Relaxed structures from a DFT study of H2O2 adsorbed on bare α-Al2O3(0001)

They can include metastable forms and reference structures, such as a clean host or a free molecule. Learned potentials proposed many of the starting structures, and made any amorphous part.

A slab (Al56H2O86), relaxed in r2SCAN+rVV10 with the first 35 atoms held:
144
Lattice="12.5758 0 0 -6.2879 10.891 0 0 0 24" pbc="T T F"
Al 0.001 0 5
Al 8.085 1.556 5
Al 3.594 3.112 5
Al -0.897 4.668 5
Al 7.187 6.224 5
Al 2.696 7.78 5
Al -1.796 9.335 5
O 11.002 0.59 5.137
O 1.299 1.069 5.137
O 3.871 1.453 5.137
O 6.511 2.146 5.137
O 9.383 2.625 5.137
O -0.621 3.009 5.137
O 2.019 3.702 5.137
O 4.892 4.181 5.137
O 7.464 4.565 5.137
O -2.472 5.258 5.137
O 0.401 5.737 5.137
O 2.972 6.121 5.137
O 5.612 6.814 5.137
O -4.091 7.293 5.137
O -1.519 7.677 5.137
O 1.121 8.369 5.137
O 3.994 8.848 5.137
O 6.565 9.233 5.137
O -3.37 9.925 5.137
O -0.498 10.404 5.137
O 2.074 10.789 5.137
Al 5.391 1.038 6.002
Al 0.899 2.594 6.002
Al 8.984 4.149 6.002
Al 4.492 5.705 6.002
Al 0.001 7.261 6.002
Al -4.49 8.817 6.002
Al 3.594 10.373 6.002
Al 2.696 0.52 6.284
Al 10.781 2.076 6.283
Al 6.289 3.632 6.284
Al 1.797 5.186 6.284
Al -2.694 6.742 6.284
Al 5.391 8.298 6.283
Al 0.899 9.854 6.283
O 4.277 0.06 7.284
O 6.793 0.56 7.284
O 9.593 0.933 7.282
O -0.215 1.618 7.279
O 2.301 2.115 7.28
O 5.103 2.489 7.281
O 7.868 3.174 7.282
O 10.38 3.674 7.278
O 0.612 4.046 7.278
O 3.382 4.733 7.277
O 5.894 5.23 7.28
O 8.694 5.603 7.282
O -1.114 6.285 7.282
O 1.402 6.784 7.281
O 4.204 7.16 7.283
O 6.972 7.842 7.283
O -3.089 8.341 7.284
O -0.287 8.713 7.282
O 2.482 9.397 7.283
O 4.998 9.895 7.283
O -4.777 10.265 7.279
Al 0.007 0.004 8.169
Al 8.085 1.558 8.178
Al 3.592 3.116 8.172
Al -0.898 4.664 8.175
Al 7.185 6.224 8.178
Al 2.693 7.778 8.177
Al -1.794 9.334 8.178
Al 5.39 1.039 8.581
Al 0.901 2.597 8.603
Al 8.983 4.153 8.583
Al 4.492 5.706 8.584
Al 0 7.256 8.585
Al -4.49 8.816 8.579
Al 3.596 10.372 8.576
O 8.382 0.101 9.488
O 11.174 0.477 9.474
O 1.113 0.962 9.466
O 3.885 1.659 9.475
O 6.685 2.03 9.48
O 9.198 2.531 9.476
O -0.623 3.223 9.457
O 2.207 3.597 9.46
O 4.712 4.09 9.477
O 7.474 4.773 9.479
O -2.302 5.144 9.48
O 0.216 5.64 9.479
O 2.984 6.328 9.48
O 5.785 6.702 9.479
O 8.3 7.202 9.482
O -1.51 7.885 9.478
O 1.293 8.254 9.476
O 3.81 8.763 9.486
O 6.586 9.438 9.49
O -3.208 9.813 9.492
O -0.685 10.313 9.483
Al 10.787 2.087 10.449
Al 2.689 0.537 10.474
Al 6.287 3.632 10.476
Al 1.792 5.169 10.479
Al -2.691 6.738 10.477
Al 5.391 8.299 10.48
Al 0.895 9.848 10.477
Al 0.006 0.016 10.742
Al 3.586 3.115 10.749
Al 8.091 1.558 10.763
Al -0.885 4.655 10.758
Al 7.186 6.224 10.76
Al 2.69 7.768 10.758
Al -1.799 9.336 10.762
O 6.968 0.447 11.622
O 9.62 1.141 11.626
O -0.39 1.555 11.592
O 2.465 2.012 11.601
O 5.111 2.698 11.617
O 7.689 3.082 11.623
O -2.016 3.554 11.625
O 0.627 4.23 11.617
O 3.194 4.634 11.627
O 6.066 5.117 11.624
O 8.706 5.809 11.624
O -1.296 6.184 11.622
O 1.571 6.662 11.623
O 4.214 7.366 11.624
O 6.785 7.75 11.622
O -2.919 8.227 11.623
O -0.28 8.915 11.624
O 2.285 9.292 11.621
O 5.174 9.8 11.621
O -2.201 10.864 11.628
Al 5.392 1.039 11.74
Al -4.494 8.825 11.714
Al 3.584 10.362 11.697
O -4.778 10.496 11.66
Al 8.987 4.152 11.763
Al 4.491 5.706 11.762
Al -0.001 7.256 11.768
Al 0.921 2.604 12.018
H -0.82 1.504 13.256
H 1.356 1.167 13.843
O 0.887 2.023 13.86
O -0.483 1.651 14.191

A slab (Al56H2O86), relaxed in r2SCAN+rVV10 with the first 35 atoms held:
144
Lattice="12.5758 0 0 -6.2879 10.891 0 0 0 24" pbc="T T F"
Al 0.001 0 5
Al 8.085 1.556 5
Al 3.594 3.112 5
Al -0.897 4.668 5
Al 7.187 6.224 5
Al 2.696 7.78 5
Al -1.796 9.335 5
O 11.002 0.59 5.137
O 1.299 1.069 5.137
O 3.871 1.453 5.137
O 6.511 2.146 5.137
O 9.383 2.625 5.137
O -0.621 3.009 5.137
O 2.019 3.702 5.137
O 4.892 4.181 5.137
O 7.464 4.565 5.137
O -2.472 5.258 5.137
O 0.401 5.737 5.137
O 2.972 6.121 5.137
O 5.612 6.814 5.137
O -4.091 7.293 5.137
O -1.519 7.677 5.137
O 1.121 8.369 5.137
O 3.994 8.848 5.137
O 6.565 9.233 5.137
O -3.37 9.925 5.137
O -0.498 10.404 5.137
O 2.074 10.789 5.137
Al 5.391 1.038 6.002
Al 0.899 2.594 6.002
Al 8.984 4.149 6.002
Al 4.492 5.705 6.002
Al 0.001 7.261 6.002
Al -4.49 8.817 6.002
Al 3.594 10.373 6.002
Al 2.697 0.518 6.284
Al 10.779 2.075 6.284
Al 6.289 3.629 6.283
Al 1.797 5.187 6.283
Al -2.693 6.742 6.284
Al 5.39 8.299 6.284
Al 0.898 9.855 6.284
O 4.275 0.063 7.28
O 6.793 0.56 7.278
O 9.594 0.935 7.282
O -0.214 1.618 7.284
O 2.297 2.118 7.279
O 5.103 2.491 7.279
O 7.874 3.177 7.278
O 10.388 3.673 7.282
O 0.612 4.045 7.283
O 3.377 4.728 7.283
O 5.894 5.23 7.282
O 8.697 5.603 7.282
O -1.111 6.284 7.281
O 1.405 6.783 7.283
O 4.204 7.156 7.283
O 6.97 7.841 7.284
O -3.09 8.34 7.281
O -0.286 8.709 7.277
O 2.481 9.398 7.281
O 4.996 9.896 7.282
O -4.781 10.27 7.283
Al 12.574 0 8.178
Al 8.082 1.559 8.175
Al 3.595 3.106 8.169
Al -0.896 4.67 8.178
Al 7.189 6.223 8.178
Al 2.695 7.783 8.177
Al -1.791 9.336 8.172
Al 5.392 1.034 8.603
Al 0.898 2.594 8.579
Al 8.987 4.149 8.583
Al 4.491 5.705 8.576
Al 0.002 7.262 8.584
Al -4.489 8.817 8.581
Al 3.59 10.377 8.585
O 8.37 0.106 9.479
O 11.178 0.478 9.478
O 1.121 0.985 9.492
O 3.87 1.669 9.466
O 6.697 2.041 9.457
O 9.2 2.535 9.481
O -0.607 3.215 9.482
O 2.187 3.582 9.49
O 4.708 4.089 9.473
O 7.475 4.773 9.476
O -2.297 5.145 9.479
O 0.218 5.643 9.479
O 2.99 6.323 9.487
O 5.778 6.695 9.488
O 8.297 7.199 9.48
O -1.508 7.879 9.477
O 1.295 8.256 9.48
O 3.808 8.758 9.476
O 6.58 9.442 9.483
O -3.2 9.811 9.475
O -0.682 10.294 9.46
Al 6.296 3.619 10.449
Al 2.715 0.516 10.474
Al 10.774 2.075 10.478
Al 1.798 5.186 10.48
Al -2.692 6.743 10.476
Al 5.387 8.305 10.477
Al 0.887 9.868 10.479
Al 3.606 3.101 10.742
Al -1.789 9.341 10.749
Al 0.004 0.004 10.762
Al 8.068 1.553 10.759
Al -0.897 4.669 10.76
Al 7.186 6.219 10.763
Al 2.688 7.791 10.758
O 6.943 0.456 11.618
O 9.597 1.144 11.622
O -0.397 1.528 11.623
O 5.136 2.674 11.592
O 7.68 3.082 11.625
O -2.016 3.56 11.624
O 0.626 4.254 11.622
O 3.206 4.624 11.621
O 6.06 5.103 11.626
O 8.707 5.805 11.623
O -1.296 6.192 11.624
O 1.578 6.672 11.624
O 4.21 7.38 11.622
O 6.785 7.747 11.622
O -2.913 8.229 11.617
O -0.278 8.921 11.627
O 2.29 9.313 11.624
O 5.167 9.79 11.624
O -4.761 10.479 11.628
O -2.184 10.863 11.6
O 2.498 2.003 11.662
Al 0.909 2.593 11.713
Al 4.488 5.72 11.697
Al -4.49 8.815 11.741
Al 8.985 4.146 11.764
Al 0.002 7.262 11.763
Al 3.59 10.378 11.768
Al 5.388 1.014 12.019
H 5.293 3.074 13.261
H 3.904 1.361 13.819
O 4.879 1.336 13.855
O 5.241 2.706 14.193

A slab (Al56H2O86), relaxed in r2SCAN+rVV10 with the first 35 atoms held:
144
Lattice="12.5758 0 0 -6.2879 10.891 0 0 0 24" pbc="T T F"
Al 0.001 0 5
Al 8.085 1.556 5
Al 3.594 3.112 5
Al -0.897 4.668 5
Al 7.187 6.224 5
Al 2.696 7.78 5
Al -1.796 9.335 5
O 11.002 0.59 5.137
O 1.299 1.069 5.137
O 3.871 1.453 5.137
O 6.511 2.146 5.137
O 9.383 2.625 5.137
O -0.621 3.009 5.137
O 2.019 3.702 5.137
O 4.892 4.181 5.137
O 7.464 4.565 5.137
O -2.472 5.258 5.137
O 0.401 5.737 5.137
O 2.972 6.121 5.137
O 5.612 6.814 5.137
O -4.091 7.293 5.137
O -1.519 7.677 5.137
O 1.121 8.369 5.137
O 3.994 8.848 5.137
O 6.565 9.233 5.137
O -3.37 9.925 5.137
O -0.498 10.404 5.137
O 2.074 10.789 5.137
Al 5.391 1.038 6.002
Al 0.899 2.594 6.002
Al 8.984 4.149 6.002
Al 4.492 5.705 6.002
Al 0.001 7.261 6.002
Al -4.49 8.817 6.002
Al 3.594 10.373 6.002
Al 2.694 0.519 6.283
Al 10.782 2.075 6.284
Al 6.29 3.631 6.283
Al 1.796 5.186 6.284
Al -2.694 6.742 6.283
Al 5.391 8.299 6.284
Al 0.9 9.854 6.283
O 4.279 0.062 7.282
O 6.792 0.562 7.282
O 9.595 0.933 7.281
O -0.215 1.618 7.278
O 2.301 2.116 7.279
O 5.102 2.493 7.283
O 7.868 3.172 7.283
O 10.38 3.674 7.277
O 0.613 4.047 7.279
O 3.381 4.733 7.279
O 5.893 5.228 7.283
O 8.694 5.601 7.28
O -1.113 6.287 7.28
O 1.405 6.786 7.283
O 4.204 7.157 7.284
O 6.971 7.839 7.282
O -3.088 8.339 7.282
O -0.286 8.715 7.284
O 2.48 9.398 7.281
O 4.996 9.896 7.282
O -4.777 10.264 7.277
Al 0.005 0.002 8.175
Al 8.089 1.555 8.177
Al 3.588 3.115 8.168
Al -0.899 4.664 8.171
Al 7.188 6.222 8.177
Al 2.697 7.783 8.178
Al -1.797 9.335 8.177
Al 5.391 1.04 8.575
Al 0.895 2.594 8.603
Al 8.983 4.149 8.584
Al 4.493 5.707 8.579
Al 0 7.26 8.58
Al -4.493 8.815 8.582
Al 3.599 10.374 8.584
O 8.376 0.104 9.475
O 11.179 0.479 9.479
O 1.115 0.961 9.457
O 3.882 1.659 9.473
O 6.677 2.03 9.486
O 9.198 2.531 9.479
O -0.624 3.225 9.458
O 2.206 3.595 9.464
O 4.704 4.097 9.49
O 7.474 4.771 9.478
O -2.303 5.148 9.475
O 0.216 5.647 9.473
O 2.988 6.318 9.492
O 5.784 6.699 9.481
O 8.3 7.198 9.478
O -1.506 7.887 9.479
O 1.295 8.253 9.482
O 3.809 8.753 9.477
O 6.579 9.437 9.48
O -3.196 9.812 9.475
O -0.683 10.32 9.487
Al 2.682 0.519 10.449
Al 10.798 2.079 10.478
Al 6.288 3.631 10.479
Al 1.784 5.172 10.471
Al -2.695 6.741 10.475
Al 5.393 8.303 10.477
Al 0.907 9.854 10.476
Al 3.578 3.108 10.741
Al -0.897 4.661 10.747
Al 0.007 0.018 10.758
Al 8.099 1.557 10.757
Al 7.187 6.223 10.759
Al 2.697 7.776 10.761
Al -1.799 9.339 10.762
O 6.982 0.445 11.62
O 9.616 1.142 11.622
O -0.381 1.541 11.617
O 2.443 1.997 11.592
O 5.097 2.693 11.62
O 7.685 3.079 11.623
O -2.016 3.561 11.625
O 0.619 4.241 11.596
O 6.066 5.112 11.621
O 8.706 5.807 11.623
O -1.297 6.189 11.616
O 1.575 6.665 11.626
O 4.217 7.361 11.622
O 6.787 7.747 11.623
O -2.918 8.229 11.622
O -0.276 8.923 11.62
O 2.303 9.303 11.623
O 5.175 9.788 11.621
O -4.763 10.479 11.624
O -2.203 10.873 11.624
Al 5.406 1.035 11.697
O 3.18 4.616 11.662
Al 4.487 5.697 11.713
Al -0.001 7.262 11.74
Al 8.984 4.148 11.763
Al -4.494 8.818 11.763
Al 3.6 10.374 11.767
Al 0.88 2.608 12.017
H 2.722 1.692 13.267
O 1.418 2.92 13.846
H 1.921 3.755 13.782
O 2.434 1.937 14.196

A slab (Al56H2O86), relaxed in r2SCAN+rVV10 with the first 35 atoms held:
144
Lattice="12.5758 0 0 -6.2879 10.891 0 0 0 24" pbc="T T F"
Al 0.001 0 5
Al 8.085 1.556 5
Al 3.594 3.112 5
Al -0.897 4.668 5
Al 7.187 6.224 5
Al 2.696 7.78 5
Al -1.796 9.335 5
O 11.002 0.59 5.137
O 1.299 1.069 5.137
O 3.871 1.453 5.137
O 6.511 2.146 5.137
O 9.383 2.625 5.137
O -0.621 3.009 5.137
O 2.019 3.702 5.137
O 4.892 4.181 5.137
O 7.464 4.565 5.137
O -2.472 5.258 5.137
O 0.401 5.737 5.137
O 2.972 6.121 5.137
O 5.612 6.814 5.137
O -4.091 7.293 5.137
O -1.519 7.677 5.137
O 1.121 8.369 5.137
O 3.994 8.848 5.137
O 6.565 9.233 5.137
O -3.37 9.925 5.137
O -0.498 10.404 5.137
O 2.074 10.789 5.137
Al 5.391 1.038 6.002
Al 0.899 2.594 6.002
Al 8.984 4.149 6.002
Al 4.492 5.705 6.002
Al 0.001 7.261 6.002
Al -4.49 8.817 6.002
Al 3.594 10.373 6.002
Al 2.695 0.52 6.284
Al 10.781 2.074 6.284
Al 6.288 3.631 6.284
Al 1.798 5.185 6.283
Al -2.694 6.743 6.283
Al 5.391 8.298 6.284
Al 0.899 9.855 6.283
O 4.277 0.063 7.281
O 6.792 0.561 7.282
O 9.592 0.935 7.283
O -0.216 1.619 7.28
O 2.301 2.116 7.278
O 5.103 2.491 7.282
O 7.871 3.174 7.284
O 10.381 3.673 7.279
O 0.611 4.047 7.279
O 3.382 4.733 7.278
O 5.896 5.229 7.282
O 8.697 5.601 7.283
O -1.115 6.284 7.283
O 1.402 6.786 7.282
O 4.205 7.159 7.282
O 6.973 7.84 7.281
O -3.086 8.339 7.283
O -0.288 8.712 7.283
O 2.479 9.397 7.284
O 4.995 9.896 7.281
O -4.777 10.264 7.277
Al 0.005 0.001 8.172
Al 8.083 1.556 8.178
Al 3.591 3.115 8.175
Al -0.897 4.661 8.169
Al 7.189 6.226 8.178
Al 2.698 7.779 8.177
Al -1.796 9.339 8.177
Al 5.387 1.042 8.585
Al 0.901 2.59 8.603
Al 8.982 4.149 8.579
Al 4.496 5.704 8.583
Al -0.001 7.26 8.576
Al -4.49 8.818 8.584
Al 3.596 10.373 8.581
O 8.376 0.107 9.483
O 11.173 0.476 9.475
O 1.114 0.959 9.46
O 3.879 1.662 9.479
O 6.686 2.034 9.478
O 9.205 2.541 9.492
O -0.621 3.225 9.466
O 2.206 3.597 9.457
O 4.709 4.091 9.48
O 7.478 4.771 9.482
O -2.304 5.138 9.49
O 0.217 5.645 9.473
O 2.984 6.329 9.476
O 5.787 6.701 9.479
O 8.303 7.199 9.479
O -1.502 7.879 9.486
O 1.287 8.251 9.488
O 3.806 8.755 9.48
O 6.577 9.435 9.477
O -3.197 9.812 9.48
O -0.683 10.314 9.476
Al 1.805 5.175 10.448
Al 2.683 0.533 10.479
Al 10.799 2.072 10.474
Al 6.283 3.631 10.477
Al -2.693 6.742 10.48
Al 5.393 8.299 10.476
Al 0.896 9.861 10.477
Al 0.007 0.006 10.749
Al -0.886 4.657 10.742
Al 8.088 1.559 10.762
Al 3.576 3.109 10.759
Al 7.188 6.225 10.76
Al 2.694 7.775 10.763
Al -1.803 9.347 10.758
O 6.963 0.455 11.624
O 9.611 1.143 11.628
O -0.387 1.528 11.602
O 2.451 2.011 11.617
O 5.106 2.7 11.622
O 7.687 3.083 11.623
O 0.645 4.23 11.591
O 3.189 4.638 11.625
O 6.069 5.116 11.624
O 8.711 5.81 11.622
O -1.285 6.18 11.621
O 1.568 6.658 11.626
O 4.215 7.361 11.623
O 6.789 7.748 11.624
O -2.913 8.228 11.624
O -0.281 8.935 11.621
O 2.293 9.303 11.622
O 5.172 9.785 11.617
O -4.769 10.477 11.627
O -2.202 10.868 11.623
O -1.994 3.559 11.66
Al 8.993 4.149 11.713
Al -0.004 7.276 11.698
Al 3.595 10.371 11.74
Al 5.387 1.043 11.768
Al 4.493 5.701 11.764
Al -4.489 8.818 11.762
Al 0.897 2.57 12.02
H 0.819 4.632 13.252
H -0.569 2.923 13.84
O 0.407 2.897 13.86
O 0.774 4.269 14.188
